Relaxed crystal structures

Y2Ge5 (Pmmn), relaxed in PBEsol:
{"group": "Pmmn", "origin": 2, "cell": {"a": 3.888, "b": 3.995, "c": 18.266}, "sites": [["Y", "2a", 0.25, 0.25, 0.1274], ["Y", "2b", 0.25, 0.75, 0.6897], ["Ge", "2a", 0.25, 0.25, 0.4329], ["Ge", "2a", 0.25, 0.25, 0.5684], ["Ge", "2a", 0.25, 0.25, 0.8286], ["Ge", "2b", 0.25, 0.75, 0.0026], ["Ge", "2b", 0.25, 0.75, 0.2613]]}

Y5SiSe4 (I4/m), relaxed in r2SCAN:
{"group": "I4/m", "cell": {"a": 9.165, "c": 5.775}, "sites": [["Y", "2a", 0, 0, 0], ["Y", "8h", 0.2119, 0.4035, 0], ["Si", "2b", 0, 0, 0.5], ["Se", "8h", 0.097, 0.697, 0]]}

Ce3Sn7 (Cmmm), relaxed in r2SCAN:
{"group": "Cmmm", "cell": {"a": 4.553, "b": 26.011, "c": 4.64}, "sites": [["Ce", "2a", 0, 0, 0], ["Ce", "4i", 0, 0.183, 0], ["Sn", "2c", 0.5, 0, 0.5], ["Sn", "4i", 0, 0.407, 0], ["Sn", "4j", 0, 0.094, 0.5], ["Sn", "4j", 0, 0.2878, 0.5]]}
